Relaxed structures from a DFT study of Cr on Ni's site at the 1/2⟨110⟩ edge dislocation in Ni (Fm-3m)

They can include metastable forms and reference structures, such as a clean host or a free molecule. Learned potentials proposed many of the starting structures, and made any amorphous part.

The defect in the dipole's cell (CrNi743, net moment 473.1 μB), relaxed in RPBE with the first 504 atoms held:
744
Lattice="39.1815 0 0 0.065 24.6281 2.177 0 0 8.7077" pbc="T T T"
Ni 5.108 1.244 0.644
Ni 7.734 1.296 0.631
Ni 10.379 1.299 0.629
Ni 13.014 1.258 0.639
Ni 28.683 6.847 0.636
Ni 23.668 6.92 0.636
Ni 26.174 6.865 0.636
Ni 31.193 6.863 0.636
Ni 33.701 6.915 0.635
Ni 21.172 7.009 0.636
Ni 36.202 7.001 0.634
Ni 18.698 7.128 0.649
Ni 38.684 7.111 0.64
Ni 33.866 0.796 0.716
Ni 36.464 0.9 0.699
Ni 39.068 1.021 0.682
Ni 2.495 1.144 0.663
Ni 15.633 1.165 0.658
Ni 1.95 7.242 0.672
Ni 16.267 7.271 0.694
Ni 4.35 7.377 0.751
Ni 13.881 7.39 0.792
Ni 6.726 7.414 0.866
Ni 9.112 7.386 0.933
Ni 11.504 7.396 0.901
Ni 17.029 3.124 1.344
Ni 3.725 3.226 1.322
Ni 14.4 3.247 1.309
Ni 6.372 3.305 1.284
Ni 9.052 3.316 1.261
Ni 11.738 3.307 1.273
Ni 32.53 2.794 1.404
Ni 35.106 2.874 1.392
Ni 37.691 2.981 1.375
Ni 1.107 3.103 1.352
Ni 24.971 8.947 1.364
Ni 27.45 8.913 1.356
Ni 29.931 8.911 1.356
Ni 32.411 8.943 1.363
Ni 22.498 9.021 1.375
Ni 34.887 9.013 1.372
Ni 20.04 9.131 1.393
Ni 37.35 9.117 1.386
Ni 0.614 9.246 1.412
Ni 17.6 9.268 1.424
Ni 34.765 15.207 1.408
Ni 3.046 9.382 1.454
Ni 15.171 9.404 1.471
Ni 5.475 9.473 1.51
Ni 12.743 9.474 1.529
Ni 37.196 15.342 1.452
Ni 0.458 15.472 1.48
Ni 2.919 15.581 1.495
Ni 15.308 15.595 1.495
Ni 5.393 15.655 1.505
Ni 7.874 15.692 1.512
Ni 10.355 15.694 1.513
Ni 12.835 15.663 1.506
Ni 7.901 9.487 1.557
Ni 10.321 9.48 1.565
Ni 7.706 5.32 1.839
Ni 10.4 5.315 1.826
Ni 4.979 5.29 1.928
Ni 13.115 5.297 1.888
Ni 18.449 5.08 2.047
Ni 2.304 5.186 2.016
Ni 15.824 5.208 1.991
Ni 26.131 4.813 2.101
Ni 28.675 4.793 2.104
Ni 31.219 4.811 2.102
Ni 23.583 4.872 2.093
Ni 33.765 4.868 2.095
Ni 21.026 4.964 2.076
Ni 36.318 4.956 2.081
Ni 38.884 5.065 2.058
Ni 31.156 10.986 2.083
Ni 33.618 11.035 2.101
Ni 36.073 11.129 2.122
Ni 38.519 11.255 2.146
Ni 6.521 23.87 2.143
Ni 9.123 23.899 2.14
Ni 11.729 23.88 2.143
Ni 1.777 11.389 2.175
Ni 16.441 11.41 2.183
Ni 4.22 11.498 2.208
Ni 13.998 11.509 2.219
Ni 6.668 11.551 2.242
Ni 35.863 17.345 2.189
Ni 38.304 17.478 2.225
Ni 1.602 17.592 2.234
Ni 4.101 17.68 2.233
Ni 6.608 17.737 2.232
Ni 11.627 17.743 2.233
Ni 14.134 17.693 2.233
Ni 9.118 17.758 2.233
Ni 35.293 23.446 2.207
Ni 37.903 23.568 2.189
Ni 1.325 23.69 2.171
Ni 3.924 23.797 2.155
Ni 14.329 23.814 2.152
Ni 9.111 11.559 2.261
Ni 11.552 11.55 2.251
Ni 1.19 1.083 2.85
Ni 3.801 1.199 2.83
Ni 14.324 1.217 2.825
Ni 6.419 1.277 2.813
Ni 9.055 1.302 2.806
Ni 11.7 1.285 2.81
Ni 29.938 6.85 2.813
Ni 24.92 6.888 2.813
Ni 27.428 6.852 2.813
Ni 32.447 6.885 2.813
Ni 22.418 6.961 2.812
Ni 34.953 6.954 2.812
Ni 19.931 7.065 2.817
Ni 37.446 7.053 2.812
Ni 0.732 7.174 2.829
Ni 17.476 7.196 2.843
Ni 34.812 13.142 2.85
Ni 35.164 0.845 2.885
Ni 37.765 0.959 2.868
Ni 3.156 7.313 2.882
Ni 15.07 7.342 2.914
Ni 37.253 13.266 2.881
Ni 0.512 13.399 2.909
Ni 2.961 13.516 2.931
Ni 15.26 13.531 2.935
Ni 5.305 19.762 2.947
Ni 7.85 19.805 2.942
Ni 10.393 19.809 2.942
Ni 12.938 19.773 2.947
Ni 5.539 7.412 2.986
Ni 12.693 7.405 3.028
Ni 5.42 13.593 2.951
Ni 7.882 13.627 2.967
Ni 10.342 13.628 2.97
Ni 12.802 13.6 2.956
Ni 36.792 19.465 3.01
Ni 0.195 19.583 2.977
Ni 2.755 19.685 2.958
Ni 7.917 7.398 3.088
Ni 10.31 7.385 3.107
Ni 7.709 3.316 3.446
Ni 10.396 3.313 3.439
Ni 38.988 3.041 3.541
Ni 18.335 3.058 3.535
Ni 2.413 3.166 3.515
Ni 15.718 3.189 3.505
Ni 5.044 3.275 3.48
Ni 13.074 3.287 3.467
Ni 26.21 8.926 3.536
Ni 28.69 8.908 3.532
Ni 31.171 8.923 3.536
Ni 23.733 8.979 3.546
Ni 33.65 8.973 3.544
Ni 31.243 2.767 3.585
Ni 33.817 2.83 3.576
Ni 36.397 2.925 3.561
Ni 21.267 9.072 3.56
Ni 36.121 9.061 3.555
Ni 18.818 9.197 3.583
Ni 38.576 9.179 3.574
Ni 1.832 9.315 3.608
Ni 16.385 9.34 3.623
Ni 35.98 15.273 3.609
Ni 38.416 15.409 3.645
Ni 3.975 21.765 3.647
Ni 6.55 21.832 3.638
Ni 11.697 21.841 3.638
Ni 14.274 21.78 3.647
Ni 9.123 21.859 3.636
Ni 4.26 9.437 3.658
Ni 13.957 9.45 3.677
Ni 6.689 9.487 3.714
Ni 9.111 9.482 3.743
Ni 11.531 9.481 3.729
Ni 1.686 15.53 3.666
Ni 4.155 15.623 3.677
Ni 14.072 15.634 3.678
Ni 6.633 15.678 3.686
Ni 9.115 15.697 3.69
Ni 11.595 15.683 3.687
Ni 35.373 21.423 3.711
Ni 37.983 21.548 3.684
Ni 1.394 21.666 3.663
Ni 9.055 5.318 4.001
Ni 11.751 5.312 4.023
Ni 6.346 5.315 4.052
Ni 14.48 5.262 4.12
Ni 19.742 5.019 4.241
Ni 37.598 5.008 4.248
Ni 0.997 5.125 4.218
Ni 17.145 5.144 4.201
Ni 3.63 5.245 4.156
Ni 24.858 4.838 4.275
Ni 27.404 4.798 4.28
Ni 29.947 4.797 4.28
Ni 32.491 4.835 4.277
Ni 22.306 4.915 4.263
Ni 35.04 4.909 4.266
Ni 32.387 11.005 4.269
Ni 34.847 11.077 4.288
Ni 37.297 11.19 4.31
Ni 0.557 11.322 4.337
Ni 17.661 11.343 4.344
Ni 34.66 17.274 4.329
Ni 2.625 23.747 4.339
Ni 5.222 23.839 4.325
Ni 15.63 23.765 4.337
Ni 7.821 23.89 4.318
Ni 10.426 23.895 4.318
Ni 13.029 23.852 4.323
Ni 2.998 11.449 4.368
Ni 5.444 11.532 4.402
Ni 12.774 11.536 4.413
Ni 15.22 11.467 4.377
Ni 7.89 11.559 4.431
Ni 10.331 11.557 4.436
Ni 37.078 17.414 4.389
Ni 0.359 17.538 4.409
Ni 2.849 17.64 4.411
Ni 5.354 17.713 4.409
Ni 12.881 17.723 4.41
Ni 7.863 17.752 4.409
Ni 10.373 17.755 4.41
Ni 33.986 23.393 4.394
Ni 36.598 23.506 4.375
Ni 39.206 23.63 4.357
Ni 39.068 1.021 5.036
Ni 2.495 1.144 5.017
Ni 5.109 1.244 4.998
Ni 15.633 1.165 5.012
Ni 7.734 1.296 4.985
Ni 10.379 1.299 4.983
Ni 13.014 1.258 4.993
Ni 28.683 6.847 4.99
Ni 23.668 6.92 4.989
Ni 26.174 6.865 4.99
Ni 31.193 6.863 4.99
Ni 33.701 6.915 4.989
Ni 21.172 7.009 4.99
Ni 36.202 7.001 4.988
Ni 18.698 7.128 5.003
Ni 38.684 7.111 4.994
Ni 1.95 7.242 5.026
Ni 16.267 7.271 5.048
Ni 33.589 13.097 5.01
Ni 36.033 13.2 5.043
Ni 33.866 0.796 5.069
Ni 36.464 0.9 5.053
Ni 4.35 7.376 5.105
Ni 13.881 7.39 5.146
Ni 38.473 13.333 5.073
Ni 1.735 13.461 5.097
Ni 4.189 13.56 5.118
Ni 6.651 13.615 5.137
Ni 9.112 13.63 5.148
Ni 11.572 13.618 5.142
Ni 14.032 13.571 5.123
Ni 1.477 19.636 5.143
Ni 4.031 19.727 5.128
Ni 14.212 19.741 5.128
Ni 6.578 19.788 5.12
Ni 9.122 19.812 5.119
Ni 11.665 19.796 5.121
Ni 6.726 7.414 5.22
Ni 35.48 19.403 5.214
Ni 38.089 19.525 5.168
Ni 9.112 7.386 5.287
Ni 11.504 7.395 5.255
Ni 6.372 3.305 5.638
Ni 9.051 3.316 5.615
Ni 11.738 3.307 5.626
Ni 35.106 2.874 5.746
Ni 37.691 2.981 5.728
Ni 1.107 3.103 5.706
Ni 17.029 3.124 5.698
Ni 3.725 3.226 5.675
Ni 14.4 3.247 5.663
Ni 24.971 8.947 5.717
Ni 27.45 8.913 5.71
Ni 29.931 8.911 5.71
Ni 32.411 8.943 5.716
Ni 22.498 9.021 5.729
Ni 34.887 9.013 5.726
Ni 20.04 9.131 5.746
Ni 37.35 9.117 5.739
Ni 32.53 2.794 5.758
Ni 0.614 9.246 5.765
Ni 17.6 9.268 5.778
Ni 3.046 9.382 5.808
Ni 15.171 9.404 5.825
Ni 34.765 15.207 5.761
Ni 37.196 15.342 5.806
Ni 0.458 15.472 5.834
Ni 2.919 15.581 5.849
Ni 15.308 15.595 5.849
Ni 0.1 21.609 5.85
Ni 2.686 21.719 5.832
Ni 5.263 21.803 5.819
Ni 12.985 21.815 5.818
Ni 7.837 21.851 5.813
Ni 10.41 21.855 5.814
Ni 5.475 9.473 5.864
Ni 7.901 9.487 5.911
Ni 10.321 9.48 5.919
Ni 12.743 9.474 5.883
Ni 5.393 15.655 5.858
Ni 7.874 15.692 5.866
Ni 10.355 15.694 5.867
Ni 12.835 15.663 5.86
Ni 36.681 21.485 5.874
Ni 7.706 5.32 6.193
Ni 10.4 5.315 6.18
Ni 13.115 5.297 6.241
Ni 15.824 5.208 6.345
Ni 4.98 5.29 6.282
Ni 23.583 4.872 6.447
Ni 33.765 4.868 6.449
Ni 21.026 4.964 6.43
Ni 36.318 4.956 6.435
Ni 18.449 5.08 6.401
Ni 38.884 5.065 6.412
Ni 2.304 5.186 6.37
Ni 31.156 10.986 6.437
Ni 26.131 4.813 6.455
Ni 28.675 4.793 6.458
Ni 31.219 4.811 6.456
Ni 33.618 11.035 6.455
Ni 36.073 11.129 6.476
Ni 38.519 11.255 6.5
Ni 1.777 11.389 6.529
Ni 16.441 11.41 6.537
Ni 35.863 17.345 6.543
Ni 37.903 23.568 6.542
Ni 1.325 23.69 6.525
Ni 3.924 23.797 6.508
Ni 14.329 23.814 6.506
Ni 6.521 23.87 6.497
Ni 9.123 23.899 6.494
Ni 11.729 23.88 6.496
Ni 4.22 11.498 6.562
Ni 13.998 11.509 6.572
Ni 6.668 11.551 6.596
Ni 9.111 11.559 6.614
Ni 11.552 11.55 6.605
Ni 38.304 17.478 6.579
Ni 1.602 17.592 6.588
Ni 4.101 17.68 6.587
Ni 6.608 17.737 6.586
Ni 11.627 17.743 6.587
Ni 14.134 17.693 6.587
Ni 9.118 17.758 6.587
Ni 35.293 23.446 6.561
Ni 35.164 0.845 7.239
Ni 37.765 0.959 7.222
Ni 1.19 1.083 7.204
Ni 3.801 1.199 7.184
Ni 14.324 1.217 7.179
Ni 6.419 1.277 7.167
Ni 9.056 1.302 7.16
Ni 11.699 1.285 7.164
Ni 29.938 6.85 7.167
Ni 24.92 6.888 7.167
Ni 27.428 6.852 7.167
Ni 32.447 6.885 7.167
Ni 22.418 6.961 7.166
Ni 34.953 6.954 7.166
Ni 19.931 7.065 7.171
Ni 37.446 7.053 7.167
Ni 0.732 7.174 7.183
Ni 17.476 7.196 7.197
Ni 3.156 7.313 7.236
Ni 34.812 13.142 7.204
Ni 37.253 13.266 7.235
Ni 15.07 7.342 7.268
Ni 5.539 7.412 7.34
Ni 0.512 13.399 7.263
Ni 2.961 13.516 7.285
Ni 15.26 13.531 7.289
Ni 5.42 13.593 7.305
Ni 7.882 13.627 7.321
Ni 10.342 13.628 7.324
Ni 12.802 13.6 7.31
Ni 0.195 19.583 7.331
Ni 2.755 19.685 7.312
Ni 5.305 19.762 7.3
Ni 7.85 19.805 7.296
Ni 10.393 19.809 7.296
Ni 12.938 19.773 7.301
Ni 7.917 7.398 7.442
Ni 12.694 7.405 7.382
Ni 36.792 19.465 7.364
Ni 10.31 7.385 7.461
Ni 5.044 3.275 7.834
Ni 7.709 3.316 7.8
Ni 10.396 3.314 7.793
Ni 13.074 3.287 7.821
Ni 31.243 2.767 7.939
Ni 33.817 2.83 7.93
Ni 36.397 2.925 7.915
Ni 38.988 3.041 7.895
Ni 18.335 3.058 7.889
Ni 2.413 3.167 7.869
Ni 15.718 3.19 7.859
Ni 26.21 8.926 7.89
Ni 28.69 8.908 7.886
Ni 31.171 8.923 7.89
Ni 23.733 8.979 7.9
Ni 33.65 8.973 7.898
Ni 21.267 9.072 7.914
Ni 36.121 9.061 7.909
Ni 18.818 9.197 7.937
Ni 38.576 9.179 7.928
Ni 1.832 9.315 7.962
Ni 16.385 9.34 7.977
Ni 4.26 9.437 8.012
Ni 13.957 9.45 8.031
Ni 35.98 15.273 7.963
Ni 38.416 15.409 7.999
Ni 1.686 15.53 8.02
Ni 4.155 15.623 8.031
Ni 14.072 15.634 8.032
Ni 6.633 15.678 8.04
Ni 9.115 15.697 8.045
Ni 11.595 15.683 8.042
Ni 37.984 21.548 8.038
Ni 1.394 21.666 8.017
Ni 3.975 21.765 8.001
Ni 6.55 21.832 7.992
Ni 11.697 21.841 7.992
Ni 14.274 21.78 8.001
Ni 9.123 21.859 7.99
Ni 6.689 9.487 8.068
Ni 9.111 9.482 8.098
Ni 11.531 9.481 8.083
Ni 35.373 21.423 8.065
Ni 6.346 5.315 8.406
Ni 9.054 5.318 8.355
Ni 11.751 5.312 8.377
Ni 3.63 5.245 8.51
Ni 14.48 5.262 8.474
Ni 24.858 4.838 8.629
Ni 27.404 4.798 8.634
Ni 29.947 4.797 8.635
Ni 32.491 4.835 8.631
Ni 22.306 4.915 8.617
Ni 35.04 4.909 8.62
Ni 19.742 5.019 8.595
Ni 37.598 5.008 8.602
Ni 0.997 5.125 8.572
Ni 17.145 5.144 8.556
Ni 32.387 11.005 8.623
Ni 34.847 11.077 8.642
Ni 37.297 11.19 8.664
Ni 0.557 11.322 8.691
Ni 17.661 11.343 8.698
Ni 2.998 11.449 8.722
Ni 15.22 11.467 8.731
Ni 34.66 17.274 8.683
Ni 37.078 17.414 8.743
Ni 33.986 23.393 8.749
Ni 36.598 23.506 8.729
Ni 39.206 23.63 8.711
Ni 2.625 23.747 8.694
Ni 5.222 23.839 8.679
Ni 15.63 23.765 8.691
Ni 7.821 23.89 8.672
Ni 10.426 23.895 8.672
Ni 13.029 23.852 8.677
Ni 5.444 11.532 8.757
Ni 12.774 11.536 8.767
Ni 7.89 11.559 8.785
Ni 10.331 11.557 8.79
Ni 0.359 17.538 8.763
Ni 2.85 17.64 8.765
Ni 5.354 17.713 8.763
Ni 12.881 17.723 8.764
Ni 7.863 17.752 8.763
Ni 10.373 17.755 8.764
Ni 33.589 13.097 9.364
Ni 36.033 13.2 9.397
Ni 38.473 13.333 9.427
Ni 1.735 13.461 9.452
Ni 4.189 13.56 9.472
Ni 6.651 13.615 9.491
Ni 9.112 13.63 9.502
Ni 11.572 13.618 9.496
Ni 14.032 13.571 9.477
Ni 38.089 19.525 9.522
Ni 1.477 19.636 9.497
Ni 4.031 19.727 9.482
Ni 14.212 19.741 9.482
Ni 6.578 19.788 9.475
Ni 9.121 19.812 9.473
Ni 11.665 19.796 9.475
Ni 35.48 19.403 9.569
Ni 36.681 21.485 10.228
Ni 0.1 21.609 10.204
Ni 2.686 21.719 10.186
Ni 5.263 21.803 10.173
Ni 12.985 21.815 10.173
Ni 7.837 21.851 10.168
Ni 10.41 21.855 10.168
Ni 26.061 0.732 0.724
Ni 28.668 0.71 0.729
Ni 31.269 0.729 0.726
Ni 23.46 0.802 0.713
Ni 20.855 0.913 0.698
Ni 18.247 1.039 0.678
Ni 25.067 15.128 1.348
Ni 24.807 2.797 1.403
Ni 27.382 2.753 1.409
Ni 29.956 2.752 1.409
Ni 22.227 2.881 1.39
Ni 19.636 2.994 1.37
Ni 32.335 15.127 1.351
Ni 22.637 15.209 1.404
Ni 20.21 15.354 1.45
Ni 17.768 15.489 1.479
Ni 28.702 17.22 1.932
Ni 26.311 17.209 1.979
Ni 31.09 17.193 1.99
Ni 23.775 11.041 2.103
Ni 26.235 10.99 2.083
Ni 28.695 10.974 2.074
Ni 21.322 11.139 2.126
Ni 23.929 17.209 2.097
Ni 33.467 17.216 2.103
Ni 18.879 11.273 2.152
Ni 21.544 17.353 2.184
Ni 19.108 17.493 2.223
Ni 16.631 17.608 2.233
Ni 27.415 23.317 2.241
Ni 30.052 23.308 2.238
Ni 24.773 23.359 2.226
Ni 32.679 23.352 2.227
Ni 22.148 23.462 2.209
Ni 19.539 23.583 2.187
Ni 16.93 23.709 2.169
Ni 16.941 1.103 2.845
Ni 27.478 13.049 2.788
Ni 29.919 13.045 2.789
Ni 25.034 13.071 2.815
Ni 32.365 13.067 2.815
Ni 27.362 0.712 2.903
Ni 29.969 0.713 2.905
Ni 24.76 0.762 2.895
Ni 32.568 0.758 2.899
Ni 22.16 0.852 2.882
Ni 19.553 0.974 2.865
Ni 22.588 13.148 2.851
Ni 20.149 13.279 2.883
Ni 17.709 13.417 2.911
Ni 20.634 19.478 3.012
Ni 18.048 19.599 2.978
Ni 15.488 19.701 2.958
Ni 34.15 19.347 3.077
Ni 23.286 19.351 3.093
Ni 26.042 19.3 3.206
Ni 28.733 19.289 3.218
Ni 31.43 19.287 3.181
Ni 26.279 15.125 3.499
Ni 28.7 15.124 3.478
Ni 31.122 15.116 3.502
Ni 28.669 2.746 3.586
Ni 23.518 2.835 3.574
Ni 26.095 2.769 3.583
Ni 20.934 2.934 3.557
Ni 23.853 15.155 3.559
Ni 33.55 15.156 3.557
Ni 21.426 15.282 3.606
Ni 18.991 15.424 3.644
Ni 16.54 15.546 3.665
Ni 24.708 21.323 3.745
Ni 32.74 21.32 3.747
Ni 22.063 21.431 3.713
Ni 19.451 21.564 3.685
Ni 16.856 21.684 3.663
Ni 27.395 21.297 3.784
Ni 30.074 21.29 3.779
Ni 27.505 17.22 4.119
Ni 29.899 17.21 4.127
Ni 25.122 17.2 4.205
Ni 32.279 17.189 4.222
Ni 25.004 11.01 4.269
Ni 27.465 10.979 4.253
Ni 29.925 10.976 4.253
Ni 22.547 11.085 4.291
Ni 20.1 11.204 4.315
Ni 22.744 17.278 4.325
Ni 20.333 17.426 4.386
Ni 17.873 17.554 4.407
Ni 15.384 17.654 4.41
Ni 26.086 23.324 4.407
Ni 28.732 23.306 4.418
Ni 31.369 23.323 4.411
Ni 23.462 23.398 4.391
Ni 20.845 23.518 4.374
Ni 18.233 23.648 4.355
Ni 18.248 1.039 5.032
Ni 28.699 13.045 4.961
Ni 23.81 13.101 5.011
Ni 26.257 13.056 4.975
Ni 31.141 13.051 4.977
Ni 21.368 13.21 5.044
Ni 26.06 0.731 5.078
Ni 28.665 0.705 5.081
Ni 31.269 0.729 5.08
Ni 23.46 0.802 5.067
Ni 20.858 0.91 5.051
Ni 18.93 13.35 5.075
Ni 16.486 13.479 5.1
Ni 16.766 19.654 5.144
Ni 21.941 19.412 5.221
Ni 19.338 19.541 5.17
Ni 24.654 19.312 5.319
Ni 32.795 19.306 5.308
Ni 27.401 19.29 5.396
Ni 30.074 19.285 5.388
Ni 22.227 2.881 5.743
Ni 19.636 2.994 5.724
Ni 25.068 15.133 5.702
Ni 27.492 15.122 5.659
Ni 29.911 15.119 5.661
Ni 32.336 15.127 5.705
Ni 24.807 2.797 5.756
Ni 27.382 2.752 5.762
Ni 29.955 2.751 5.763
Ni 22.639 15.214 5.76
Ni 20.21 15.355 5.804
Ni 17.768 15.489 5.833
Ni 18.152 21.626 5.85
Ni 15.563 21.736 5.831
Ni 26.043 21.298 5.939
Ni 31.411 21.296 5.942
Ni 23.383 21.37 5.903
Ni 34.06 21.365 5.905
Ni 20.756 21.498 5.875
Ni 28.732 21.292 5.964
Ni 26.315 17.203 6.325
Ni 28.703 17.22 6.288
Ni 31.091 17.193 6.343
Ni 26.234 10.989 6.436
Ni 28.695 10.974 6.428
Ni 23.938 17.223 6.443
Ni 23.775 11.041 6.457
Ni 21.322 11.14 6.479
Ni 18.879 11.272 6.506
Ni 33.467 17.216 6.457
Ni 21.547 17.354 6.54
Ni 19.539 23.583 6.541
Ni 16.93 23.709 6.523
Ni 19.109 17.493 6.577
Ni 16.632 17.608 6.587
Ni 27.404 23.307 6.59
Ni 30.053 23.308 6.593
Ni 24.773 23.359 6.574
Ni 32.679 23.352 6.581
Ni 22.155 23.454 6.56
Ni 27.48 13.045 7.141
Ni 29.92 13.046 7.142
Ni 22.159 0.853 7.237
Ni 19.554 0.973 7.218
Ni 16.941 1.103 7.199
Ni 22.587 13.148 7.204
Ni 25.034 13.072 7.168
Ni 32.365 13.067 7.169
Ni 20.148 13.278 7.236
Ni 27.363 0.713 7.257
Ni 29.967 0.711 7.258
Ni 24.76 0.762 7.251
Ni 32.568 0.758 7.253
Ni 17.709 13.417 7.265
Ni 18.049 19.6 7.332
Ni 15.488 19.701 7.311
Ni 34.15 19.347 7.431
Ni 23.289 19.354 7.435
Ni 20.636 19.478 7.37
Ni 26.023 19.291 7.534
Ni 31.43 19.288 7.535
Ni 28.733 19.288 7.578
Ni 28.701 15.123 7.832
Ni 28.669 2.747 7.94
Ni 23.518 2.835 7.928
Ni 26.095 2.769 7.937
Ni 20.933 2.935 7.911
Ni 26.284 15.116 7.85
Ni 31.122 15.117 7.856
Ni 23.851 15.159 7.907
Ni 33.55 15.157 7.911
Ni 21.423 15.279 7.96
Ni 18.991 15.424 7.997
Ni 16.54 15.546 8.019
Ni 19.451 21.563 8.039
Ni 16.856 21.684 8.017
Ni 24.709 21.328 8.101
Ni 27.381 21.289 8.133
Ni 30.074 21.29 8.134
Ni 32.74 21.321 8.101
Ni 22.069 21.43 8.066
Ni 27.502 17.219 8.474
Ni 29.898 17.21 8.481
Ni 25.004 11.009 8.623
Ni 27.465 10.978 8.607
Ni 29.925 10.977 8.608
Ni 22.547 11.084 8.645
Ni 25.124 17.189 8.552
Ni 32.278 17.189 8.576
Ni 20.099 11.203 8.669
Ni 22.745 17.275 8.676
Ni 20.334 17.427 8.741
Ni 23.463 23.401 8.747
Ni 20.847 23.517 8.727
Ni 18.234 23.648 8.709
Ni 17.874 17.554 8.761
Ni 15.384 17.654 8.764
Ni 26.087 23.327 8.763
Ni 28.728 23.302 8.769
Ni 31.368 23.323 8.765
Ni 28.698 13.046 9.315
Ni 26.257 13.055 9.329
Ni 31.141 13.051 9.33
Ni 23.81 13.101 9.363
Ni 21.367 13.208 9.397
Ni 18.929 13.35 9.428
Ni 16.486 13.479 9.454
Ni 19.333 19.54 9.523
Ni 16.764 19.653 9.497
Ni 21.953 19.414 9.575
Cr 24.673 19.302 9.684
Ni 27.39 19.293 9.746
Ni 30.082 19.285 9.741
Ni 32.798 19.307 9.661
Ni 27.49 15.125 10.012
Ni 29.91 15.119 10.016
Ni 20.755 21.498 10.228
Ni 18.151 21.626 10.204
Ni 15.563 21.736 10.185
Ni 26.048 21.306 10.303
Ni 28.733 21.292 10.314
Ni 31.412 21.296 10.296
Ni 23.382 21.374 10.262
Ni 34.061 21.366 10.259
